Relaxed structures from a DFT study of the Si vacancy at the 30° Shockley partial in Si (Fd-3m)

They can include metastable forms and reference structures, such as a clean host or a free molecule. Learned potentials proposed many of the starting structures, and made any amorphous part.

The defect in the perfect supercell (Si575, charge +1, net moment 1 μB), relaxed in r2SCAN:
575
Lattice="20.0042 -18.8602 0 20.0042 18.8602 0 0 0 15.3993" pbc="T T T"
Si 20.006 -16.504 -0.001
Si 17.784 -12.577 -0.001
Si 24.458 -12.571 -0.001
Si 11.116 -10.219 -0.002
Si 13.339 -9.433 -0.001
Si 26.689 -9.425 -0.001
Si 13.338 -7.074 -0.001
Si 8.892 -6.289 -0.001
Si 15.562 -6.288 -0.001
Si 8.892 -3.93 -0.001
Si 15.56 -3.929 -0.001
Si 28.891 -3.925 0
Si 35.563 -3.935 0.005
Si 4.447 -3.144 -0.001
Si 11.115 -3.144 -0.001
Si 17.782 -3.142 -0.001
Si 4.447 -0.786 -0.001
Si 11.115 -0.786 -0.001
Si 17.782 -0.784 -0.001
Si 37.786 -0.79 0
Si 6.67 0 -0.001
Si 13.337 0 -0.001
Si 20.004 0.001 -0.001
Si 6.671 2.359 -0.001
Si 13.337 2.359 0
Si 20.004 2.359 0
Si 8.893 3.144 -0.001
Si 15.558 3.148 0
Si 22.227 3.144 -0.001
Si 8.895 5.503 0.001
Si 15.557 5.508 0
Si 22.227 5.502 0
Si 11.116 6.286 0
Si 17.781 6.289 0.001
Si 24.45 6.287 -0.001
Si 11.12 8.645 0.007
Si 17.78 8.646 0.002
Si 24.45 8.644 0
Si 20.003 9.431 0.001
Si 26.673 9.428 -0.001
Si 13.292 11.814 0.012
Si 19.998 11.788 0
Si 26.673 11.786 -0.001
Si 22.223 12.573 -0.001
Si 22.227 14.93 -0.001
Si 17.783 15.715 -0.001
Si 18.896 -15.717 1.924
Si 18.897 -13.36 1.923
Si 25.564 -13.36 1.925
Si 14.45 -12.578 1.923
Si 21.121 -12.573 1.923
Si 14.451 -10.219 1.923
Si 21.122 -10.215 1.922
Si 27.788 -10.218 1.928
Si 10.004 -9.433 1.924
Si 16.674 -9.432 1.923
Si 23.347 -9.428 1.922
Si 10.004 -7.075 1.924
Si 16.674 -7.074 1.923
Si 23.356 -7.072 1.914
Si 30.012 -7.074 1.935
Si 12.227 -6.288 1.924
Si 18.897 -6.286 1.923
Si 25.587 -6.283 1.914
Si 32.228 -6.286 1.942
Si 5.557 -3.931 1.924
Si 12.226 -3.93 1.924
Si 18.894 -3.928 1.924
Si 25.563 -3.928 1.921
Si 32.233 -3.933 1.933
Si 7.78 -3.145 1.924
Si 14.449 -3.144 1.924
Si 21.116 -3.142 1.923
Si 27.782 -3.141 1.927
Si 34.453 -3.145 1.927
Si 1.112 -0.788 1.924
Si 7.781 -0.786 1.924
Si 14.448 -0.785 1.924
Si 21.115 -0.784 1.924
Si 27.784 -0.786 1.921
Si 34.456 -0.789 1.927
Si 3.335 -0.001 1.924
Si 10.003 0 1.924
Si 16.67 0.002 1.924
Si 23.338 0.001 1.923
Si 30.013 -0.025 1.913
Si 36.677 -0.001 1.925
Si 30.014 2.342 1.914
Si 3.336 2.356 1.924
Si 10.004 2.358 1.924
Si 16.67 2.361 1.925
Si 23.338 2.359 1.924
Si 36.678 2.356 1.924
Si 5.558 3.142 1.924
Si 12.226 3.144 1.925
Si 18.893 3.145 1.925
Si 25.561 3.143 1.923
Si 32.232 3.135 1.921
Si 12.227 5.503 1.926
Si 18.893 5.503 1.926
Si 25.562 5.5 1.924
Si 32.232 5.496 1.922
Si 7.781 6.286 1.925
Si 14.445 6.295 1.923
Si 21.115 6.287 1.925
Si 27.785 6.283 1.923
Si 21.115 8.645 1.926
Si 27.786 8.641 1.924
Si 14.444 8.658 1.926
Si 10.004 9.43 1.928
Si 16.666 9.433 1.925
Si 23.338 9.43 1.925
Si 16.653 11.787 1.923
Si 23.336 11.787 1.924
Si 18.883 12.574 1.921
Si 25.56 12.571 1.924
Si 18.892 14.929 1.925
Si 21.115 15.715 1.924
Si 20.007 -16.503 3.849
Si 22.229 -15.718 3.849
Si 15.563 -13.36 3.848
Si 22.229 -13.36 3.849
Si 17.786 -12.574 3.848
Si 24.452 -12.574 3.849
Si 11.117 -10.219 3.848
Si 17.787 -10.216 3.848
Si 24.452 -10.217 3.849
Si 13.34 -9.432 3.848
Si 20.01 -9.43 3.847
Si 26.674 -9.43 3.849
Si 13.34 -7.074 3.849
Si 20.014 -7.072 3.844
Si 26.674 -7.073 3.849
Si 8.891 -6.289 3.85
Si 15.564 -6.287 3.849
Si 22.239 -6.285 3.842
Si 8.892 -3.931 3.849
Si 15.56 -3.929 3.849
Si 22.229 -3.928 3.847
Si 28.895 -3.928 3.848
Si 4.446 -3.145 3.849
Si 11.114 -3.145 3.849
Si 17.782 -3.141 3.849
Si 24.45 -3.143 3.846
Si 31.116 -3.141 3.849
Si 4.446 -0.788 3.849
Si 11.114 -0.786 3.849
Si 24.451 -0.785 3.846
Si 31.12 -0.786 3.848
Si 37.789 -0.786 3.849
Si 0.003 0 3.849
Si 6.669 -0.002 3.849
Si 13.337 0 3.849
Si 20.004 0.002 3.849
Si 26.673 0.001 3.846
Si 33.343 0 3.848
Si 6.669 2.356 3.849
Si 13.337 2.358 3.85
Si 26.674 2.357 3.847
Si 33.344 2.357 3.848
Si 8.891 3.142 3.85
Si 15.557 3.148 3.849
Si 22.227 3.144 3.85
Si 28.899 3.133 3.842
Si 35.566 3.143 3.848
Si 28.9 5.493 3.844
Si 24.45 6.286 3.849
Si 31.121 6.282 3.847
Si 26.674 9.426 3.85
Si 19.997 11.787 3.849
Si 22.222 12.573 3.848
Si 22.226 14.93 3.849
Si 17.783 15.717 3.85
Si 28.892 -6.284 3.851
Si 35.566 -3.928 3.851
Si 17.781 -0.783 3.85
Si 20.004 2.36 3.85
Si 8.892 5.499 3.85
Si 15.558 5.507 3.85
Si 22.227 5.502 3.85
Si 11.114 6.285 3.851
Si 17.78 6.289 3.851
Si 11.114 8.642 3.852
Si 17.779 8.646 3.852
Si 24.449 8.644 3.85
Si 13.334 9.431 3.854
Si 20.002 9.431 3.85
Si 13.342 11.784 3.864
Si 26.671 11.784 3.85
Si 15.557 12.576 3.853
Si 18.896 -15.717 5.773
Si 18.896 -13.36 5.773
Si 25.562 -13.361 5.774
Si 14.452 -12.574 5.773
Si 21.118 -12.574 5.774
Si 14.452 -10.217 5.773
Si 21.119 -10.216 5.773
Si 27.785 -10.218 5.773
Si 10.005 -9.434 5.774
Si 16.676 -9.43 5.773
Si 23.341 -9.43 5.773
Si 10.004 -7.075 5.774
Si 16.678 -7.073 5.773
Si 23.34 -7.073 5.772
Si 30.006 -7.073 5.771
Si 12.227 -6.289 5.774
Si 18.903 -6.286 5.773
Si 25.559 -6.284 5.771
Si 32.224 -6.282 5.778
Si 5.556 -3.932 5.774
Si 12.226 -3.93 5.774
Si 18.895 -3.928 5.773
Si 25.56 -3.928 5.771
Si 32.231 -3.928 5.769
Si 7.78 -3.146 5.774
Si 14.449 -3.143 5.774
Si 21.117 -3.143 5.772
Si 27.781 -3.14 5.77
Si 34.452 -3.141 5.773
Si 1.113 -0.787 5.774
Si 7.78 -0.788 5.774
Si 14.448 -0.785 5.774
Si 21.117 -0.785 5.773
Si 27.784 -0.784 5.771
Si 34.455 -0.785 5.772
Si 3.336 -0.001 5.774
Si 10.003 -0.002 5.774
Si 16.669 0.005 5.775
Si 23.34 0 5.772
Si 30.005 0.002 5.77
Si 36.677 0.001 5.773
Si 3.336 2.356 5.774
Si 10.003 2.356 5.774
Si 16.668 2.365 5.777
Si 23.34 2.358 5.773
Si 30.009 2.358 5.771
Si 36.678 2.358 5.773
Si 5.558 3.142 5.774
Si 12.225 3.143 5.775
Si 18.892 3.146 5.776
Si 25.562 3.143 5.772
Si 32.232 3.143 5.772
Si 12.225 5.5 5.775
Si 18.891 5.504 5.777
Si 25.563 5.5 5.774
Si 32.233 5.5 5.773
Si 7.78 6.285 5.774
Si 14.446 6.288 5.778
Si 21.114 6.288 5.776
Si 27.788 6.278 5.773
Si 14.448 8.644 5.779
Si 21.113 8.645 5.777
Si 27.787 8.638 5.774
Si 10.001 9.43 5.774
Si 16.668 9.432 5.778
Si 23.336 9.43 5.775
Si 16.671 11.788 5.778
Si 23.331 11.786 5.776
Si 18.892 12.575 5.777
Si 25.557 12.571 5.775
Si 18.894 14.931 5.774
Si 21.117 15.716 5.774
Si 20.007 -16.503 7.698
Si 22.229 -15.717 7.699
Si 15.563 -13.36 7.698
Si 22.229 -13.36 7.698
Si 17.786 -12.573 7.699
Si 24.451 -12.574 7.698
Si 11.117 -10.219 7.699
Si 17.787 -10.216 7.699
Si 24.452 -10.217 7.697
Si 13.34 -9.432 7.699
Si 20.01 -9.429 7.699
Si 26.673 -9.43 7.696
Si 13.34 -7.074 7.698
Si 20.013 -7.072 7.701
Si 26.672 -7.073 7.693
Si 8.891 -6.289 7.699
Si 15.564 -6.287 7.698
Si 22.237 -6.285 7.701
Si 28.889 -6.283 7.687
Si 8.892 -3.931 7.699
Si 15.561 -3.929 7.699
Si 22.228 -3.928 7.698
Si 28.893 -3.927 7.692
Si 35.565 -3.926 7.696
Si 4.446 -3.145 7.699
Si 11.115 -3.144 7.699
Si 17.783 -3.142 7.698
Si 24.449 -3.142 7.696
Si 31.113 -3.137 7.686
Si 4.446 -0.788 7.699
Si 11.114 -0.786 7.699
Si 17.782 -0.784 7.699
Si 24.45 -0.785 7.698
Si 31.119 -0.783 7.692
Si 37.789 -0.786 7.697
Si 0.003 0 7.698
Si 6.669 -0.002 7.699
Si 13.337 0.001 7.7
Si 20.005 0.001 7.698
Si 26.672 0.002 7.696
Si 33.342 0.001 7.696
Si 6.669 2.356 7.699
Si 13.336 2.359 7.7
Si 20.004 2.359 7.7
Si 26.673 2.358 7.698
Si 33.344 2.357 7.697
Si 8.891 3.142 7.699
Si 22.227 3.144 7.699
Si 28.898 3.135 7.7
Si 35.567 3.143 7.698
Si 15.556 3.151 7.705
Si 8.892 5.499 7.698
Si 15.555 5.513 7.707
Si 22.227 5.501 7.7
Si 28.899 5.495 7.701
Si 11.113 6.286 7.699
Si 17.779 6.291 7.703
Si 24.451 6.286 7.699
Si 31.121 6.283 7.699
Si 11.112 8.643 7.697
Si 17.777 8.648 7.705
Si 24.45 8.643 7.7
Si 13.331 9.434 7.704
Si 20 9.431 7.703
Si 26.674 9.426 7.698
Si 13.34 11.786 7.694
Si 19.993 11.787 7.707
Si 26.672 11.784 7.699
Si 15.555 12.578 7.703
Si 22.22 12.573 7.704
Si 22.227 14.93 7.7
Si 17.783 15.718 7.698
Si 18.897 -15.717 9.623
Si 18.897 -13.359 9.624
Si 25.563 -13.36 9.623
Si 14.451 -12.577 9.624
Si 21.121 -12.573 9.624
Si 14.451 -10.218 9.624
Si 21.122 -10.215 9.624
Si 27.787 -10.217 9.619
Si 10.005 -9.433 9.624
Si 16.674 -9.432 9.624
Si 23.347 -9.428 9.624
Si 10.004 -7.075 9.624
Si 16.674 -7.074 9.624
Si 23.353 -7.072 9.629
Si 30.003 -7.072 9.603
Si 12.227 -6.288 9.623
Si 18.898 -6.286 9.624
Si 25.582 -6.282 9.626
Si 32.217 -6.276 9.613
Si 5.558 -3.931 9.624
Si 12.226 -3.93 9.624
Si 18.894 -3.928 9.624
Si 25.56 -3.927 9.621
Si 32.229 -3.924 9.602
Si 7.781 -3.144 9.624
Si 14.449 -3.144 9.624
Si 21.116 -3.142 9.623
Si 27.779 -3.139 9.612
Si 34.452 -3.142 9.619
Si 1.112 -0.787 9.624
Si 7.781 -0.786 9.624
Si 14.448 -0.785 9.624
Si 21.116 -0.785 9.623
Si 27.782 -0.784 9.621
Si 34.456 -0.787 9.618
Si 3.335 -0.001 9.624
Si 10.004 0 9.624
Si 16.67 0.002 9.624
Si 23.338 0.001 9.622
Si 30.01 -0.018 9.625
Si 36.678 0 9.622
Si 30.012 2.346 9.628
Si 3.336 2.356 9.623
Si 10.004 2.359 9.624
Si 16.67 2.361 9.626
Si 23.338 2.358 9.623
Si 36.678 2.357 9.622
Si 5.558 3.142 9.624
Si 12.226 3.145 9.625
Si 18.893 3.145 9.625
Si 25.561 3.143 9.623
Si 32.232 3.137 9.623
Si 12.226 5.504 9.624
Si 18.893 5.503 9.626
Si 25.562 5.5 9.624
Si 32.232 5.496 9.624
Si 7.781 6.286 9.622
Si 14.441 6.305 9.637
Si 21.116 6.287 9.625
Si 27.786 6.283 9.624
Si 21.115 8.645 9.626
Si 27.786 8.641 9.624
Si 14.437 8.673 9.639
Si 10.002 9.432 9.62
Si 16.663 9.436 9.633
Si 23.338 9.43 9.625
Si 16.641 11.789 9.637
Si 23.336 11.787 9.626
Si 18.875 12.575 9.636
Si 25.56 12.571 9.624
Si 18.892 14.93 9.623
Si 21.116 15.716 9.624
Si 20.007 -16.504 11.548
Si 22.231 -15.716 11.549
Si 15.561 -13.364 11.549
Si 22.232 -13.358 11.549
Si 17.785 -12.577 11.548
Si 24.458 -12.571 11.549
Si 11.116 -10.219 11.549
Si 17.785 -10.218 11.549
Si 24.459 -10.213 11.549
Si 13.339 -9.433 11.548
Si 20.009 -9.43 11.549
Si 26.689 -9.425 11.547
Si 13.339 -7.074 11.549
Si 20.01 -7.073 11.549
Si 8.892 -6.289 11.549
Si 15.562 -6.288 11.549
Si 22.235 -6.285 11.549
Si 28.945 -6.272 11.547
Si 8.892 -3.93 11.549
Si 15.56 -3.929 11.549
Si 22.228 -3.928 11.548
Si 28.886 -3.921 11.537
Si 35.566 -3.929 11.541
Si 31.121 -3.189 11.544
Si 4.447 -3.144 11.549
Si 11.115 -3.144 11.549
Si 17.782 -3.142 11.549
Si 24.45 -3.142 11.546
Si 4.447 -0.786 11.549
Si 11.115 -0.786 11.549
Si 17.782 -0.784 11.549
Si 24.449 -0.785 11.547
Si 37.787 -0.788 11.547
Si 0.003 0 11.549
Si 6.67 0 11.549
Si 13.337 0 11.549
Si 20.004 0.001 11.549
Si 26.672 0 11.546
Si 33.342 -0.015 11.546
Si 33.342 2.35 11.549
Si 6.671 2.359 11.548
Si 13.337 2.359 11.55
Si 20.004 2.359 11.549
Si 26.672 2.357 11.548
Si 8.893 3.144 11.55
Si 22.227 3.144 11.549
Si 28.897 3.136 11.548
Si 35.565 3.136 11.548
Si 8.894 5.504 11.547
Si 22.227 5.501 11.549
Si 28.898 5.496 11.549
Si 11.116 6.285 11.549
Si 24.45 6.287 11.549
Si 31.12 6.282 11.548
Si 11.116 8.644 11.542
Si 24.45 8.644 11.549
Si 26.674 9.428 11.549
Si 26.673 11.786 11.549
Si 22.227 14.93 11.549
Si 17.786 15.717 11.549
Si 26.699 -7.072 11.559
Si 31.127 -0.806 11.557
Si 15.558 3.148 11.551
Si 15.557 5.508 11.553
Si 17.781 6.289 11.551
Si 17.78 8.646 11.553
Si 20.003 9.431 11.551
Si 13.313 9.477 11.579
Si 13.261 11.843 11.562
Si 19.998 11.788 11.552
Si 15.51 12.581 11.578
Si 22.223 12.573 11.55
Si 18.89 -15.728 13.473
Si 18.892 -13.367 13.473
Si 25.575 -13.344 13.473
Si 14.45 -12.578 13.473
Si 21.118 -12.577 13.473
Si 14.45 -10.219 13.473
Si 21.119 -10.218 13.473
Si 27.81 -10.182 13.473
Si 10.004 -9.433 13.473
Si 16.674 -9.432 13.473
Si 23.346 -9.43 13.473
Si 10.004 -7.074 13.473
Si 16.674 -7.074 13.473
Si 23.348 -7.073 13.473
Si 30.101 -7.023 13.457
Si 12.227 -6.288 13.473
Si 18.897 -6.286 13.473
Si 25.578 -6.282 13.472
Si 32.213 -4.03 13.451
Si 5.558 -3.931 13.474
Si 12.226 -3.93 13.474
Si 18.894 -3.928 13.473
Si 25.562 -3.925 13.471
Si 34.433 -3.21 13.472
Si 7.781 -3.144 13.474
Si 14.449 -3.144 13.474
Si 21.116 -3.142 13.473
Si 27.785 -3.144 13.47
Si 1.115 -0.784 13.473
Si 7.781 -0.786 13.474
Si 14.448 -0.785 13.474
Si 21.115 -0.785 13.473
Si 27.781 -0.787 13.471
Si 34.43 -0.819 13.472
Si 3.339 0.003 13.473
Si 10.004 0 13.474
Si 16.67 0.002 13.474
Si 23.338 0.001 13.473
Si 30.008 -0.017 13.471
Si 36.665 -0.027 13.473
Si 30.01 2.349 13.472
Si 36.666 2.34 13.473
Si 3.341 2.364 13.473
Si 10.004 2.358 13.474
Si 16.67 2.361 13.475
Si 23.338 2.358 13.473
Si 12.226 3.144 13.475
Si 18.893 3.145 13.474
Si 25.561 3.143 13.473
Si 32.231 3.135 13.472
Si 5.567 3.153 13.474
Si 12.227 5.504 13.475
Si 18.893 5.503 13.475
Si 25.561 5.501 13.473
Si 32.232 5.496 13.473
Si 7.803 6.307 13.474
Si 14.445 6.297 13.476
Si 21.116 6.288 13.475
Si 27.785 6.283 13.473
Si 21.115 8.645 13.475
Si 27.786 8.641 13.473
Si 14.443 8.66 13.479
Si 16.668 9.433 13.477
Si 23.338 9.43 13.474
Si 10.061 9.47 13.473
Si 16.654 11.789 13.479
Si 23.336 11.787 13.474
Si 18.883 12.574 13.475
Si 25.561 12.572 13.474
Si 18.893 14.931 13.474
Si 21.117 15.718 13.474
Si 22.231 -15.716 15.398
Si 15.561 -13.365 15.397
Si 22.232 -13.358 15.397
Si 17.785 -10.218 15.397
Si 24.459 -10.213 15.396
Si 20.009 -9.431 15.398
Si 20.01 -7.073 15.397
Si 26.707 -7.073 15.379
Si 22.235 -6.285 15.396
Si 28.959 -6.275 15.385
Si 22.228 -3.928 15.397
Si 31.129 -3.207 15.383
Si 24.45 -3.142 15.397
Si 24.449 -0.785 15.397
Si 31.131 -0.818 15.378
Si 0.002 -0.001 15.397
Si 26.672 0 15.397
Si 33.343 -0.017 15.397
Si 33.342 2.348 15.395
Si 26.672 2.357 15.397
Si 28.897 3.136 15.396
Si 35.565 3.135 15.398
Si 28.898 5.496 15.397
Si 31.12 6.282 15.398
Si 13.326 9.458 15.392
Si 15.524 12.574 15.389
